Relaxed crystal structures

Ba24AgMo7O48 (P-1), relaxed in r2SCAN:
{"group": "P-1", "cell": {"a": 12.039, "b": 12.045, "c": 12.236, "alpha": 61.04, "beta": 60.92, "gamma": 62.55}, "sites": [["Ag", "1a", 0, 0, 0], ["Ba", "2i", 0.0813, 0.6383, 0.6673], ["Ba", "2i", 0.1224, 0.1354, 0.0993], ["Ba", "2i", 0.1339, 0.6371, 0.0986], ["Ba", "2i", 0.1357, 0.0826, 0.6727], ["Ba", "2i", 0.2014, 0.7587, 0.3015], ["Ba", "2i", 0.2424, 0.2995, 0.6978], ["Ba", "2i", 0.2586, 0.1992, 0.3035], ["Ba", "2i", 0.2988, 0.7428, 0.6977], ["Ba", "2i", 0.3554, 0.8779, 0.9034], ["Ba", "2i", 0.3623, 0.4176, 0.332], ["Ba", "2i", 0.3692, 0.3646, 0.904], ["Ba", "2i", 0.4174, 0.8621, 0.3329], ["Mo", "1b", 0, 0, 0.5], ["Mo", "1c", 0, 0.5, 0], ["Mo", "1d", 0.5, 0, 0], ["Mo", "1e", 0.5, 0.5, 0], ["Mo", "1f", 0.5, 0, 0.5], ["Mo", "1g", 0, 0.5, 0.5], ["Mo", "1h", 0.5, 0.5, 0.5], ["O", "2i", 0.0194, 0.3353, 0.6444], ["O", "2i", 0.0209, 0.1486, 0.5026], ["O", "2i", 0.0853, 0.4007, 0.8811], ["O", "2i", 0.0858, 0.8782, 0.6319], ["O", "2i", 0.1088, 0.8992, 0.1196], ["O", "2i", 0.1184, 0.3687, 0.103], ["O", "2i", 0.1204, 0.1176, 0.8876], ["O", "2i", 0.1205, 0.4136, 0.3682], ["O", "2i", 0.1235, 0.6013, 0.8922], ["O", "2i", 0.1254, 0.873, 0.8927], ["O", "2i", 0.1496, 0.5216, 0.5003], ["O", "2i", 0.1661, 0.9817, 0.3552], ["O", "2i", 0.3337, 0.5187, 0.6443], ["O", "2i", 0.3494, 0.9804, 0.4997], ["O", "2i", 0.3748, 0.6188, 0.1042], ["O", "2i", 0.377, 0.8982, 0.1088], ["O", "2i", 0.3815, 0.0866, 0.6316], ["O", "2i", 0.3818, 0.1306, 0.8965], ["O", "2i", 0.3926, 0.3821, 0.1085], ["O", "2i", 0.3987, 0.5902, 0.8826], ["O", "2i", 0.4148, 0.6206, 0.3673], ["O", "2i", 0.4156, 0.1001, 0.1179], ["O", "2i", 0.4796, 0.3505, 0.4982], ["O", "2i", 0.4822, 0.1655, 0.3552]]}

Ba3MoO6 (P21/c), no spin, relaxed in r2SCAN:
{"group": "P2_1/c", "cell": {"a": 10.611, "b": 6.245, "c": 10.294, "beta": 108.4}, "sites": [["Ba", "4e", 0.1007, 0.0048, 0.3649], ["Ba", "4e", 0.3039, 0.5576, 0.2618], ["Ba", "4e", 0.3327, 0.056, 0.112], ["Mo", "2a", 0, 0, 0], ["Mo", "2d", 0.5, 0, 0.5], ["O", "4e", 0.1038, 0.2481, 0.0932], ["O", "4e", 0.1071, 0.5178, 0.3821], ["O", "4e", 0.1183, 0.6885, 0.6302], ["O", "4e", 0.3556, 0.6863, 0.002], ["O", "4e", 0.3667, 0.206, 0.4028], ["O", "4e", 0.4989, 0.6279, 0.8282]]}

Ba24RhMo7O48 (P-1), relaxed in r2SCAN:
{"group": "P-1", "cell": {"a": 12.016, "b": 12.029, "c": 12.222, "alpha": 61, "beta": 60.98, "gamma": 62.57}, "sites": [["Ba", "2i", 0.0815, 0.6384, 0.6671], ["Ba", "2i", 0.1249, 0.1347, 0.1013], ["Ba", "2i", 0.1364, 0.6298, 0.1007], ["Ba", "2i", 0.1373, 0.0813, 0.6703], ["Ba", "2i", 0.2007, 0.758, 0.3031], ["Ba", "2i", 0.2429, 0.301, 0.6955], ["Ba", "2i", 0.258, 0.1995, 0.304], ["Ba", "2i", 0.3001, 0.7418, 0.6956], ["Ba", "2i", 0.3612, 0.8734, 0.9003], ["Ba", "2i", 0.3618, 0.4171, 0.3325], ["Ba", "2i", 0.3709, 0.365, 0.9004], ["Ba", "2i", 0.4178, 0.862, 0.3326], ["Rh", "1a", 0, 0, 0], ["Mo", "1b", 0, 0, 0.5], ["Mo", "1c", 0, 0.5, 0], ["Mo", "1d", 0.5, 0, 0], ["Mo", "1e", 0.5, 0.5, 0], ["Mo", "1f", 0.5, 0, 0.5], ["Mo", "1g", 0, 0.5, 0.5], ["Mo", "1h", 0.5, 0.5, 0.5], ["O", "2i", 0.0214, 0.1489, 0.5022], ["O", "2i", 0.0212, 0.3336, 0.6443], ["O", "2i", 0.0852, 0.3995, 0.8818], ["O", "2i", 0.0853, 0.8782, 0.633], ["O", "2i", 0.1035, 0.9048, 0.117], ["O", "2i", 0.1117, 0.1148, 0.8917], ["O", "2i", 0.1186, 0.3685, 0.1034], ["O", "2i", 0.1205, 0.4152, 0.3666], ["O", "2i", 0.1229, 0.8778, 0.8964], ["O", "2i", 0.1239, 0.601, 0.8923], ["O", "2i", 0.1498, 0.5222, 0.4999], ["O", "2i", 0.1663, 0.981, 0.3552], ["O", "2i", 0.3335, 0.5192, 0.6445], ["O", "2i", 0.3498, 0.9791, 0.4995], ["O", "2i", 0.3742, 0.6192, 0.104], ["O", "2i", 0.3767, 0.8982, 0.108], ["O", "2i", 0.3793, 0.0863, 0.6325], ["O", "2i", 0.3809, 0.1309, 0.8968], ["O", "2i", 0.3924, 0.3821, 0.1078], ["O", "2i", 0.3986, 0.5915, 0.8823], ["O", "2i", 0.4151, 0.0999, 0.1183], ["O", "2i", 0.4147, 0.6211, 0.3669], ["O", "2i", 0.4789, 0.3505, 0.4985], ["O", "2i", 0.4812, 0.1657, 0.3548]]}

Ba24RuMo7O48 (P-1), relaxed in r2SCAN:
{"group": "P-1", "cell": {"a": 12.014, "b": 12.038, "c": 12.228, "alpha": 60.87, "beta": 60.99, "gamma": 62.59}, "sites": [["Ba", "2i", 0.0823, 0.6382, 0.6668], ["Ba", "2i", 0.124, 0.1356, 0.1016], ["Ba", "2i", 0.1369, 0.6301, 0.0987], ["Ba", "2i", 0.1383, 0.0814, 0.6693], ["Ba", "2i", 0.2004, 0.7576, 0.3032], ["Ba", "2i", 0.2427, 0.3008, 0.696], ["Ba", "2i", 0.2575, 0.1995, 0.3036], ["Ba", "2i", 0.2995, 0.7425, 0.6964], ["Ba", "2i", 0.3618, 0.4165, 0.3328], ["Ba", "2i", 0.3628, 0.8719, 0.899], ["Ba", "2i", 0.3714, 0.3646, 0.8999], ["Ba", "2i", 0.4174, 0.862, 0.3329], ["Ru", "1a", 0, 0, 0], ["Mo", "1b", 0, 0, 0.5], ["Mo", "1c", 0, 0.5, 0], ["Mo", "1d", 0.5, 0, 0], ["Mo", "1e", 0.5, 0.5, 0], ["Mo", "1f", 0.5, 0, 0.5], ["Mo", "1g", 0, 0.5, 0.5], ["Mo", "1h", 0.5, 0.5, 0.5], ["O", "2i", 0.0192, 0.3338, 0.6461], ["O", "2i", 0.0213, 0.1489, 0.5022], ["O", "2i", 0.0854, 0.878, 0.633], ["O", "2i", 0.0855, 0.3995, 0.8823], ["O", "2i", 0.1006, 0.9081, 0.1167], ["O", "2i", 0.1074, 0.1165, 0.8928], ["O", "2i", 0.1184, 0.3685, 0.1039], ["O", "2i", 0.1205, 0.4136, 0.3684], ["O", "2i", 0.1238, 0.6012, 0.8921], ["O", "2i", 0.1266, 0.8777, 0.8947], ["O", "2i", 0.1499, 0.5215, 0.5004], ["O", "2i", 0.1661, 0.9815, 0.3549], ["O", "2i", 0.3338, 0.5182, 0.6449], ["O", "2i", 0.3498, 0.9793, 0.4991], ["O", "2i", 0.3733, 0.6189, 0.1039], ["O", "2i", 0.3769, 0.8976, 0.1077], ["O", "2i", 0.3794, 0.0868, 0.6317], ["O", "2i", 0.3809, 0.1307, 0.8963], ["O", "2i", 0.3935, 0.3808, 0.1078], ["O", "2i", 0.399, 0.5904, 0.8822], ["O", "2i", 0.4142, 0.0998, 0.1181], ["O", "2i", 0.4141, 0.6214, 0.3672], ["O", "2i", 0.4789, 0.3507, 0.4984], ["O", "2i", 0.482, 0.1656, 0.3541]]}

Ba24AuMo7O48 (P-1), relaxed in r2SCAN:
{"group": "P-1", "cell": {"a": 12.039, "b": 12.048, "c": 12.233, "alpha": 61, "beta": 60.91, "gamma": 62.53}, "sites": [["Ba", "2i", 0.0819, 0.6384, 0.667], ["Ba", "2i", 0.1245, 0.1351, 0.1002], ["Ba", "2i", 0.1357, 0.6324, 0.0992], ["Ba", "2i", 0.1368, 0.0821, 0.6709], ["Ba", "2i", 0.2013, 0.758, 0.3022], ["Ba", "2i", 0.2431, 0.3003, 0.6967], ["Ba", "2i", 0.2582, 0.1997, 0.3034], ["Ba", "2i", 0.299, 0.7426, 0.6975], ["Ba", "2i", 0.359, 0.8752, 0.9018], ["Ba", "2i", 0.3624, 0.4169, 0.3323], ["Ba", "2i", 0.3707, 0.3646, 0.9017], ["Ba", "2i", 0.4168, 0.8621, 0.333], ["Au", "1a", 0, 0, 0], ["Mo", "1b", 0, 0, 0.5], ["Mo", "1c", 0, 0.5, 0], ["Mo", "1d", 0.5, 0, 0], ["Mo", "1e", 0.5, 0.5, 0], ["Mo", "1f", 0.5, 0, 0.5], ["Mo", "1g", 0, 0.5, 0.5], ["Mo", "1h", 0.5, 0.5, 0.5], ["O", "2i", 0.0212, 0.1486, 0.5024], ["O", "2i", 0.0211, 0.3341, 0.6435], ["O", "2i", 0.0854, 0.4006, 0.8813], ["O", "2i", 0.0867, 0.8779, 0.6312], ["O", "2i", 0.1071, 0.9015, 0.1201], ["O", "2i", 0.1177, 0.1177, 0.8884], ["O", "2i", 0.1185, 0.3685, 0.1033], ["O", "2i", 0.1203, 0.4152, 0.3668], ["O", "2i", 0.1235, 0.6011, 0.8924], ["O", "2i", 0.1262, 0.8731, 0.8938], ["O", "2i", 0.1495, 0.5219, 0.5], ["O", "2i", 0.1656, 0.9822, 0.3543], ["O", "2i", 0.3336, 0.5186, 0.6445], ["O", "2i", 0.3495, 0.9801, 0.4995], ["O", "2i", 0.3743, 0.6185, 0.1044], ["O", "2i", 0.3776, 0.8977, 0.1083], ["O", "2i", 0.3806, 0.0871, 0.6311], ["O", "2i", 0.3815, 0.1305, 0.8964], ["O", "2i", 0.393, 0.3816, 0.1082], ["O", "2i", 0.3987, 0.5904, 0.8825], ["O", "2i", 0.4145, 0.1, 0.1182], ["O", "2i", 0.4149, 0.6207, 0.3671], ["O", "2i", 0.4797, 0.3505, 0.4981], ["O", "2i", 0.4824, 0.1652, 0.3544]]}

Ba24ZrMo7O48 (P1), relaxed in r2SCAN:
{"group": "P1", "cell": {"a": 12.363, "b": 12.311, "c": 12.345, "alpha": 58.45, "beta": 119.17, "gamma": 121.17}, "sites": [["Ba", "1a", 0, 0, 0], ["Ba", "1a", 0.0593, 0.4982, 0.5631], ["Ba", "1a", 0.7171, 0.3484, 0.3997], ["Ba", "1a", 0.4365, 0.6069, 0.6284], ["Ba", "1a", 0.9323, 0.1043, 0.6252], ["Ba", "1a", 0.1668, 0.8504, 0.3481], ["Ba", "1a", 0.5949, 0.4713, 0.5203], ["Ba", "1a", 0.5445, -0.0225, -0.0345], ["Ba", "1a", 0.1673, 0.8739, 0.8919], ["Ba", "1a", 0.8848, 0.1289, 0.1249], ["Ba", "1a", 0.4349, 0.6223, 0.1805], ["Ba", "1a", 0.6777, 0.3784, 0.8946], ["Ba", "1a", 0.4997, 0.0049, 0.4997], ["Ba", "1a", 0.5547, 0.4982, 0.0564], ["Ba", "1a", 0.2152, 0.3501, 0.8996], ["Ba", "1a", 0.9373, 0.605, 0.1311], ["Ba", "1a", 0.434, 0.1044, 0.1269], ["Ba", "1a", 0.6607, 0.8556, 0.8335], ["Ba", "1a", 0.0986, 0.4799, 0.0164], ["Ba", "1a", 0.0549, -0.0043, 0.4637], ["Ba", "1a", 0.6644, 0.8804, 0.3911], ["Ba", "1a", 0.3859, 0.1273, 0.6258], ["Ba", "1a", 0.9404, 0.6377, 0.6671], ["Ba", "1a", 0.1739, 0.3788, 0.3961], ["Zr", "1a", 0.8007, 0.7245, 0.2512], ["Mo", "1a", 0.3011, 0.74, 0.2612], ["Mo", "1a", 0.3031, 0.2401, 0.7636], ["Mo", "1a", 0.8009, 0.2395, 0.7618], ["Mo", "1a", 0.3014, 0.7404, 0.7621], ["Mo", "1a", 0.8029, 0.7416, 0.7568], ["Mo", "1a", 0.8012, 0.2428, 0.2591], ["Mo", "1a", 0.2986, 0.2397, 0.2605], ["O", "1a", 0.9195, 0.3587, 0.153], ["O", "1a", 0.1508, 0.5701, 0.7822], ["O", "1a", 0.2037, 0.6215, 0.3872], ["O", "1a", 0.8208, 0.4121, 0.6119], ["O", "1a", 0.4024, 0.8695, 0.3499], ["O", "1a", 0.7128, 0.1431, 0.6401], ["O", "1a", 0.9319, 0.6304, 0.3448], ["O", "1a", 0.2162, 0.3704, 0.6626], ["O", "1a", 0.1718, 0.8322, 0.1446], ["O", "1a", 0.965, 0.2395, 0.7789], ["O", "1a", 0.284, 0.7429, 0.5965], ["O", "1a", 0.9198, 0.3305, 0.3904], ["O", "1a", 0.4493, 0.9118, 0.741], ["O", "1a", 0.6752, 0.1257, 0.3581], ["O", "1a", 0.7798, 0.0674, 0.9115], ["O", "1a", 0.4029, 0.8576, 0.1388], ["O", "1a", 0.8879, 0.3352, 0.8824], ["O", "1a", 0.199, 0.6111, 0.1721], ["O", "1a", 0.3883, 0.1065, 0.8616], ["O", "1a", 0.6786, 0.8451, 0.1894], ["O", "1a", 0.6354, 0.2369, 0.7442], ["O", "1a", 0.4299, 0.6458, 0.3788], ["O", "1a", 0.6814, 0.1515, 0.1275], ["O", "1a", 0.3211, 0.7377, 0.9282], ["O", "1a", 0.4259, 0.3576, 0.6619], ["O", "1a", 0.6409, 0.5546, 0.2837], ["O", "1a", 0.6927, 0.6204, 0.8698], ["O", "1a", 0.3194, 0.4106, 0.1103], ["O", "1a", 0.9034, 0.8671, 0.8478], ["O", "1a", 0.206, 0.1424, 0.1395], ["O", "1a", 0.4217, 0.6437, 0.8464], ["O", "1a", 0.716, 0.3753, 0.16], ["O", "1a", 0.6757, 0.8378, 0.6381], ["O", "1a", 0.462, 0.2408, 0.2764], ["O", "1a", 0.781, 0.7457, 0.0725], ["O", "1a", 0.4188, 0.3284, 0.8942], ["O", "1a", 0.9621, 0.9175, 0.2541], ["O", "1a", 0.18, 0.1211, 0.8649], ["O", "1a", 0.2823, 0.0697, 0.4113], ["O", "1a", 0.9088, 0.862, 0.6375], ["O", "1a", 0.3825, 0.3353, 0.3825], ["O", "1a", 0.7065, 0.619, 0.6596], ["O", "1a", 0.8866, 0.1119, 0.36], ["O", "1a", 0.1804, 0.8378, 0.675], ["O", "1a", 0.1346, 0.2405, 0.2431], ["O", "1a", 0.9294, 0.6449, 0.8734], ["O", "1a", 0.1848, 0.1508, 0.6312], ["O", "1a", 0.833, 0.7854, 0.4043]]}

Ba24HfMo7O48 (P1), relaxed in r2SCAN:
{"group": "P1", "cell": {"a": 12.356, "b": 12.307, "c": 12.342, "alpha": 58.46, "beta": 119.16, "gamma": 121.17}, "sites": [["Ba", "1a", 0, 0, 0], ["Ba", "1a", 0.0595, 0.499, 0.5625], ["Ba", "1a", 0.7174, 0.3494, 0.3992], ["Ba", "1a", 0.4369, 0.6072, 0.6286], ["Ba", "1a", 0.9332, 0.105, 0.6252], ["Ba", "1a", 0.1668, 0.8508, 0.3477], ["Ba", "1a", 0.5957, 0.4721, 0.5199], ["Ba", "1a", 0.5451, -0.0219, -0.0345], ["Ba", "1a", 0.1676, 0.8744, 0.8915], ["Ba", "1a", 0.8855, 0.1295, 0.1245], ["Ba", "1a", 0.4357, 0.6228, 0.1804], ["Ba", "1a", 0.6786, 0.3789, 0.8949], ["Ba", "1a", 0.5001, 0.0051, 0.4996], ["Ba", "1a", 0.5555, 0.4993, 0.0565], ["Ba", "1a", 0.2154, 0.3505, 0.8993], ["Ba", "1a", 0.9375, 0.6054, 0.1315], ["Ba", "1a", 0.4351, 0.1052, 0.1269], ["Ba", "1a", 0.6613, 0.8558, 0.8338], ["Ba", "1a", 0.0991, 0.4805, 0.0163], ["Ba", "1a", 0.055, -0.0043, 0.4635], ["Ba", "1a", 0.6647, 0.8807, 0.3909], ["Ba", "1a", 0.3863, 0.1278, 0.6255], ["Ba", "1a", 0.9407, 0.6377, 0.6671], ["Ba", "1a", 0.1755, 0.3794, 0.3966], ["Hf", "1a", 0.8012, 0.7255, 0.2512], ["Mo", "1a", 0.3015, 0.7405, 0.2609], ["Mo", "1a", 0.3034, 0.2404, 0.7633], ["Mo", "1a", 0.8012, 0.2399, 0.7616], ["Mo", "1a", 0.3017, 0.7407, 0.7619], ["Mo", "1a", 0.8031, 0.7421, 0.7565], ["Mo", "1a", 0.8016, 0.2431, 0.2588], ["Mo", "1a", 0.2989, 0.2401, 0.2602], ["O", "1a", 0.9193, 0.3591, 0.1521], ["O", "1a", 0.151, 0.5704, 0.782], ["O", "1a", 0.2037, 0.6221, 0.3868], ["O", "1a", 0.8211, 0.4125, 0.6117], ["O", "1a", 0.4027, 0.87, 0.3497], ["O", "1a", 0.713, 0.1436, 0.6398], ["O", "1a", 0.9313, 0.6312, 0.3448], ["O", "1a", 0.2159, 0.3704, 0.662], ["O", "1a", 0.1723, 0.8328, 0.1441], ["O", "1a", 0.9653, 0.2398, 0.7787], ["O", "1a", 0.2842, 0.7434, 0.5961], ["O", "1a", 0.92, 0.3313, 0.3894], ["O", "1a", 0.4497, 0.9121, 0.7409], ["O", "1a", 0.6754, 0.126, 0.3577], ["O", "1a", 0.7801, 0.0678, 0.9113], ["O", "1a", 0.4038, 0.8579, 0.1389], ["O", "1a", 0.8884, 0.3359, 0.8821], ["O", "1a", 0.1994, 0.6116, 0.1719], ["O", "1a", 0.3886, 0.107, 0.8613], ["O", "1a", 0.6801, 0.8446, 0.189], ["O", "1a", 0.6358, 0.2374, 0.7442], ["O", "1a", 0.4301, 0.646, 0.3788], ["O", "1a", 0.6816, 0.1512, 0.1272], ["O", "1a", 0.3215, 0.7379, 0.928], ["O", "1a", 0.4255, 0.3579, 0.6608], ["O", "1a", 0.6423, 0.5561, 0.2832], ["O", "1a", 0.6931, 0.621, 0.8699], ["O", "1a", 0.3197, 0.411, 0.1101], ["O", "1a", 0.9037, 0.8678, 0.8473], ["O", "1a", 0.2057, 0.1428, 0.1393], ["O", "1a", 0.4219, 0.6439, 0.8459], ["O", "1a", 0.7154, 0.375, 0.1592], ["O", "1a", 0.6757, 0.838, 0.6378], ["O", "1a", 0.4623, 0.2412, 0.276], ["O", "1a", 0.7815, 0.7465, 0.0732], ["O", "1a", 0.4191, 0.3291, 0.8934], ["O", "1a", 0.9611, 0.9166, 0.2536], ["O", "1a", 0.18, 0.1214, 0.8645], ["O", "1a", 0.2825, 0.07, 0.4111], ["O", "1a", 0.9087, 0.8623, 0.6368], ["O", "1a", 0.3833, 0.336, 0.3822], ["O", "1a", 0.7065, 0.6192, 0.6596], ["O", "1a", 0.8868, 0.1121, 0.3595], ["O", "1a", 0.1807, 0.8381, 0.6749], ["O", "1a", 0.135, 0.241, 0.2435], ["O", "1a", 0.9297, 0.6455, 0.8731], ["O", "1a", 0.1848, 0.1505, 0.631], ["O", "1a", 0.8326, 0.7836, 0.4041]]}

Ba24NbMo7O48 (P1), relaxed in r2SCAN:
{"group": "P1", "cell": {"a": 12.323, "b": 12.263, "c": 12.316, "alpha": 58.69, "beta": 118.85, "gamma": 121.03}, "sites": [["Ba", "1a", 0, 0, 0], ["Ba", "1a", 0.0553, 0.5037, 0.5573], ["Ba", "1a", 0.7152, 0.3515, 0.3961], ["Ba", "1a", 0.4368, 0.606, 0.6346], ["Ba", "1a", 0.9318, 0.1081, 0.6242], ["Ba", "1a", 0.1585, 0.8513, 0.3449], ["Ba", "1a", 0.5933, 0.4699, 0.5219], ["Ba", "1a", 0.5432, -0.0196, -0.0388], ["Ba", "1a", 0.1661, 0.8728, 0.8946], ["Ba", "1a", 0.8821, 0.1283, 0.1207], ["Ba", "1a", 0.4341, 0.6277, 0.1763], ["Ba", "1a", 0.6808, 0.3813, 0.8968], ["Ba", "1a", 0.4984, 0.0034, 0.4983], ["Ba", "1a", 0.5518, 0.4991, 0.0541], ["Ba", "1a", 0.2112, 0.3516, 0.8958], ["Ba", "1a", 0.9392, 0.6014, 0.1411], ["Ba", "1a", 0.4342, 0.1075, 0.1254], ["Ba", "1a", 0.6582, 0.8563, 0.8351], ["Ba", "1a", 0.098, 0.4789, 0.0172], ["Ba", "1a", 0.0528, -0.0046, 0.4628], ["Ba", "1a", 0.6679, 0.8754, 0.3908], ["Ba", "1a", 0.3832, 0.1271, 0.6237], ["Ba", "1a", 0.939, 0.6348, 0.6714], ["Ba", "1a", 0.1806, 0.3829, 0.3982], ["Nb", "1a", 0.7902, 0.7323, 0.2444], ["Mo", "1a", 0.2968, 0.7428, 0.2578], ["Mo", "1a", 0.2981, 0.2408, 0.7595], ["Mo", "1a", 0.7987, 0.2419, 0.7581], ["Mo", "1a", 0.2981, 0.741, 0.7591], ["Mo", "1a", 0.7977, 0.7441, 0.754], ["Mo", "1a", 0.7972, 0.2408, 0.2556], ["Mo", "1a", 0.2972, 0.2417, 0.2579], ["O", "1a", 0.9125, 0.3576, 0.146], ["O", "1a", 0.1482, 0.57, 0.7799], ["O", "1a", 0.1905, 0.6236, 0.3768], ["O", "1a", 0.8177, 0.4141, 0.6084], ["O", "1a", 0.3946, 0.8723, 0.3436], ["O", "1a", 0.7098, 0.1458, 0.6358], ["O", "1a", 0.9165, 0.6328, 0.3363], ["O", "1a", 0.2096, 0.3718, 0.6575], ["O", "1a", 0.1653, 0.8356, 0.139], ["O", "1a", 0.9626, 0.2438, 0.773], ["O", "1a", 0.2788, 0.7421, 0.5931], ["O", "1a", 0.9149, 0.3324, 0.3826], ["O", "1a", 0.4466, 0.912, 0.7368], ["O", "1a", 0.671, 0.1236, 0.3541], ["O", "1a", 0.7795, 0.0701, 0.9071], ["O", "1a", 0.3962, 0.8592, 0.1332], ["O", "1a", 0.8856, 0.3383, 0.8788], ["O", "1a", 0.1938, 0.6142, 0.1662], ["O", "1a", 0.3814, 0.1081, 0.8567], ["O", "1a", 0.6676, 0.8308, 0.1693], ["O", "1a", 0.633, 0.2391, 0.7422], ["O", "1a", 0.4222, 0.6472, 0.3752], ["O", "1a", 0.6772, 0.148, 0.1233], ["O", "1a", 0.3168, 0.7376, 0.9248], ["O", "1a", 0.4179, 0.3587, 0.6539], ["O", "1a", 0.6453, 0.5622, 0.2865], ["O", "1a", 0.6836, 0.6234, 0.8645], ["O", "1a", 0.3189, 0.4129, 0.1081], ["O", "1a", 0.8946, 0.8722, 0.8413], ["O", "1a", 0.2061, 0.1442, 0.1373], ["O", "1a", 0.4188, 0.6435, 0.8432], ["O", "1a", 0.7073, 0.371, 0.154], ["O", "1a", 0.6678, 0.8394, 0.6333], ["O", "1a", 0.4622, 0.2449, 0.2738], ["O", "1a", 0.7821, 0.7458, 0.0797], ["O", "1a", 0.4138, 0.3318, 0.888], ["O", "1a", 0.9489, 0.9118, 0.2475], ["O", "1a", 0.1723, 0.1229, 0.8583], ["O", "1a", 0.2801, 0.0711, 0.4082], ["O", "1a", 0.9012, 0.8632, 0.6326], ["O", "1a", 0.381, 0.3374, 0.3802], ["O", "1a", 0.7, 0.6212, 0.6554], ["O", "1a", 0.8808, 0.1091, 0.3536], ["O", "1a", 0.1784, 0.839, 0.6738], ["O", "1a", 0.1328, 0.2424, 0.2402], ["O", "1a", 0.9213, 0.6473, 0.8718], ["O", "1a", 0.1797, 0.1515, 0.6261], ["O", "1a", 0.8524, 0.7723, 0.4183]]}
